Relaxed structures from a DFT study of P at the Σ3 (111)[1-10] symmetric tilt grain boundary (coherent twin) in fcc Rh

They can include metastable forms and reference structures, such as a clean host or a free molecule. Learned potentials proposed many of the starting structures, and made any amorphous part.

A bicrystal and its third vector (PRh143), relaxed in r2SCAN:
144
Lattice="8.0623 4.6548 0.0004 -8.0623 4.6548 0.0006 -0.0002 0.0028 26.3148" pbc="T T T"
Rh -0.672 1.163 0
Rh 2.015 1.163 0
Rh -4.704 3.491 0
Rh -2.016 3.491 0
Rh 0.67 3.491 0.001
Rh 3.359 3.491 0
Rh 6.046 3.491 0
Rh -3.36 5.818 0.001
Rh -0.672 5.817 0
Rh 2.015 5.818 0
Rh 4.703 5.817 0.001
Rh 0.673 8.146 0.001
Rh 0.671 0.387 2.2
Rh -3.36 2.716 2.199
Rh -0.672 2.714 2.201
Rh 2.016 2.714 2.198
Rh -4.703 5.043 2.198
Rh -2.017 5.042 2.198
Rh 0.672 5.042 2.2
Rh 3.359 5.043 2.201
Rh 6.046 5.043 2.201
Rh -3.36 7.368 2.198
Rh -0.673 7.369 2.199
Rh 2.014 7.369 2.201
Rh -2.017 1.94 4.384
Rh 0.673 1.94 4.384
Rh -6.049 4.265 4.387
Rh -3.36 4.268 4.386
Rh -0.67 4.265 4.387
Rh 2.015 4.265 4.385
Rh 4.703 4.268 4.387
Rh -4.703 6.593 4.387
Rh -2.017 6.593 4.386
Rh 0.67 6.595 4.385
Rh 3.36 6.595 4.385
Rh -0.672 8.92 4.385
Rh -0.672 1.164 6.579
Rh -4.704 3.492 6.579
Rh -2.015 3.492 6.579
Rh 0.674 3.49 6.586
Rh 3.36 3.491 6.579
Rh 6.045 3.491 6.579
Rh -6.047 5.817 6.58
Rh -3.36 5.818 6.586
Rh -0.673 5.818 6.579
Rh 2.015 5.819 6.579
Rh 4.703 5.823 6.588
Rh 0.669 8.145 6.587
Rh 0.674 0.391 8.777
Rh -3.36 2.715 8.774
Rh -0.675 2.714 8.776
Rh 2.014 2.716 8.772
Rh -4.702 5.044 8.78
Rh -2.017 5.044 8.78
Rh 0.669 5.046 8.777
Rh 3.356 5.038 8.775
Rh 6.049 5.038 8.775
Rh -3.36 7.367 8.78
Rh -0.671 7.371 8.772
Rh 2.018 7.369 8.776
Rh 4.703 4.271 10.95
Rh -2.019 1.936 10.961
Rh 0.674 1.942 10.964
Rh -6.048 4.261 10.955
Rh -3.359 4.271 10.981
Rh -0.67 4.261 10.956
Rh 2.013 4.265 10.961
Rh -4.687 6.58 10.985
Rh -2.031 6.58 10.984
Rh 0.669 6.597 10.964
Rh 3.363 6.591 10.961
Rh -0.67 8.92 10.962
Rh -0.672 1.174 13.157
Rh -4.699 3.511 13.152
Rh -2.018 3.511 13.153
Rh 0.681 3.5 13.157
Rh 3.376 3.476 13.155
Rh -6.022 5.803 13.155
Rh -0.696 5.803 13.155
Rh 2.014 5.83 13.158
Rh 4.702 5.824 13.157
P -3.368 6.005 13.245
Rh -2.033 8.129 13.156
Rh 0.662 8.156 13.157
Rh -3.359 4.279 15.321
Rh -4.693 6.588 15.333
Rh -2.026 6.587 15.332
Rh -2.02 1.942 15.352
Rh 0.675 1.946 15.351
Rh -6.051 4.263 15.356
Rh -0.668 4.263 15.356
Rh 2.013 4.27 15.354
Rh 4.703 4.281 15.363
Rh 7.392 4.27 15.354
Rh 0.669 6.601 15.352
Rh 3.363 6.597 15.353
Rh 0.674 0.396 17.538
Rh -3.36 2.719 17.543
Rh -0.676 2.72 17.538
Rh 4.702 2.719 17.536
Rh -4.702 5.05 17.533
Rh -2.017 5.05 17.533
Rh 3.356 5.044 17.539
Rh 6.049 5.044 17.539
Rh 0.669 5.051 17.538
Rh -0.668 7.379 17.55
Rh 2.019 7.374 17.538
Rh 2.01 2.724 17.551
Rh -0.672 1.169 19.735
Rh 2.016 1.168 19.735
Rh -4.704 3.497 19.734
Rh -2.016 3.497 19.735
Rh 0.672 3.496 19.733
Rh 3.36 3.496 19.736
Rh 6.045 3.496 19.736
Rh -3.36 5.823 19.729
Rh -0.673 5.823 19.735
Rh 2.015 5.824 19.736
Rh 4.703 5.827 19.729
Rh 0.671 8.151 19.732
Rh -2.017 1.945 21.93
Rh 0.673 1.945 21.931
Rh 3.359 1.944 21.929
Rh -6.049 4.27 21.927
Rh -3.36 4.273 21.929
Rh -0.67 4.27 21.927
Rh 2.015 4.271 21.931
Rh 4.702 4.274 21.928
Rh 7.39 4.271 21.931
Rh -2.017 6.599 21.929
Rh 0.67 6.6 21.931
Rh 3.36 6.6 21.931
Rh 0.671 0.392 24.115
Rh -3.36 2.721 24.117
Rh -0.672 2.72 24.115
Rh 2.016 2.72 24.117
Rh 4.702 2.719 24.117
Rh -4.703 5.048 24.116
Rh -2.017 5.048 24.116
Rh 0.672 5.047 24.115
Rh 3.359 5.049 24.115
Rh 6.046 5.049 24.115
Rh -0.673 7.375 24.117
Rh 2.014 7.375 24.115

A bicrystal and its third vector (PRh59), relaxed in r2SCAN:
60
Lattice="4.0312 2.3274 0.0002 -5.3749 4.6548 -0.0001 0.0007 0.0005 26.2958" pbc="T T T"
Rh -0.67 1.168 0.001
Rh 2.017 1.168 0.001
Rh -2.015 3.495 0.001
Rh 0.673 3.494 0.001
Rh -0.67 5.823 0.001
Rh 0.673 0.391 2.199
Rh -0.67 2.719 2.202
Rh 2.016 2.718 2.203
Rh -2.015 5.046 2.203
Rh 0.674 5.047 2.201
Rh -2.015 1.942 4.386
Rh 0.672 1.942 4.39
Rh 3.358 1.942 4.389
Rh -3.36 4.27 4.39
Rh -0.672 4.271 4.386
Rh -0.67 1.166 6.581
Rh 2.014 1.166 6.592
Rh -2.011 3.493 6.584
Rh 0.673 3.499 6.585
Rh -0.672 5.824 6.581
Rh 0.679 0.395 8.779
Rh -0.674 2.715 8.771
Rh 2.017 2.716 8.78
Rh -2.017 5.048 8.78
Rh 0.668 5.046 8.77
Rh -2.024 1.943 10.945
Rh -0.675 4.262 10.944
Rh 0.676 1.932 11.006
Rh 3.344 1.933 10.968
Rh -3.365 4.277 11.003
Rh -0.709 1.127 13.148
Rh -2 3.503 13.148
Rh 0.683 3.507 13.149
Rh -0.724 5.809 13.148
P 2.132 1.241 13.163
Rh 0.677 1.933 15.291
Rh 3.346 1.934 15.33
Rh -3.364 4.279 15.293
Rh -2.023 1.945 15.353
Rh -0.673 4.263 15.354
Rh 0.681 0.397 17.521
Rh -0.673 2.716 17.528
Rh 2.018 2.718 17.518
Rh -2.015 5.049 17.519
Rh 0.669 5.047 17.528
Rh -0.669 1.167 19.717
Rh 2.016 1.168 19.707
Rh -2.01 3.494 19.714
Rh 0.674 3.5 19.714
Rh -0.671 5.825 19.718
Rh -2.013 1.943 21.912
Rh 0.673 1.943 21.908
Rh 3.359 1.943 21.909
Rh -3.358 4.271 21.908
Rh -0.671 4.272 21.912
Rh 0.674 0.392 24.1
Rh -0.668 2.72 24.097
Rh 2.018 2.719 24.095
Rh -2.014 5.047 24.096
Rh 0.676 5.048 24.097

A bicrystal and its third vector (PRh35), relaxed in r2SCAN:
36
Lattice="4.0312 2.3274 0.0001 -4.0312 2.3274 0 0.0003 0.0006 26.2471" pbc="T T T"
Rh -0.673 1.166 0.002
Rh 2.015 1.166 0.002
Rh 0.671 3.492 0.003
Rh 0.67 0.387 2.201
Rh -0.672 2.717 2.202
Rh 2.013 2.717 2.202
Rh -2.02 1.939 4.389
Rh 0.671 1.944 4.387
Rh -0.67 4.267 4.389
Rh -0.672 1.167 6.575
Rh 2.014 1.167 6.575
Rh 0.67 3.496 6.601
Rh 0.671 0.391 8.778
Rh -0.677 2.715 8.774
Rh 2.019 2.715 8.774
Rh -2.036 1.915 10.983
Rh 0.671 1.944 10.964
Rh -0.654 4.242 10.984
Rh -0.662 1.172 13.125
Rh 2.004 1.172 13.125
P 0.675 3.703 13.126
Rh -2.034 1.916 15.268
Rh 0.671 1.945 15.288
Rh -0.655 4.243 15.268
Rh 0.671 0.391 17.474
Rh -0.676 2.715 17.478
Rh 2.019 2.715 17.478
Rh -0.672 1.165 19.676
Rh 2.014 1.165 19.676
Rh 0.671 3.495 19.651
Rh -2.019 1.938 21.862
Rh 0.671 1.943 21.865
Rh -0.67 4.266 21.862
Rh 0.671 0.388 24.05
Rh -0.671 2.717 24.05
Rh 2.014 2.717 24.05
